Relaxed surfaces of TaSe2 (P-6m2)

Miller indices refer to the conventional cell with roughly a = 3.5 Å, c = 26.0 Å. A slab's termination, or an adsorbate's site, needn't be the most stable one. Unless it was free, the lattice is the bulk crystal's, which may come from another functional.

A (0001) slab (8 Se and 4 Ta atoms, net moment 3 μB), relaxed in r2SCAN+D4 with the first 6 atoms held:
12
Lattice="3.4605 0 0 -1.7302 2.9969 0 0 0 37.8964" pbc="T T F"
Se 1.73 0.999 13.99
Ta 0 0 15.651
Se 1.73 0.999 17.317
Se 0 0 20.554
Ta 0 1.998 22.218
Se 0 0 23.882
Se 0 1.998 7.459
Ta 0 0 9.129
Se 0 1.998 10.787
Se 1.73 0.999 27.118
Ta 0 0 28.78
Se 1.73 0.999 30.447
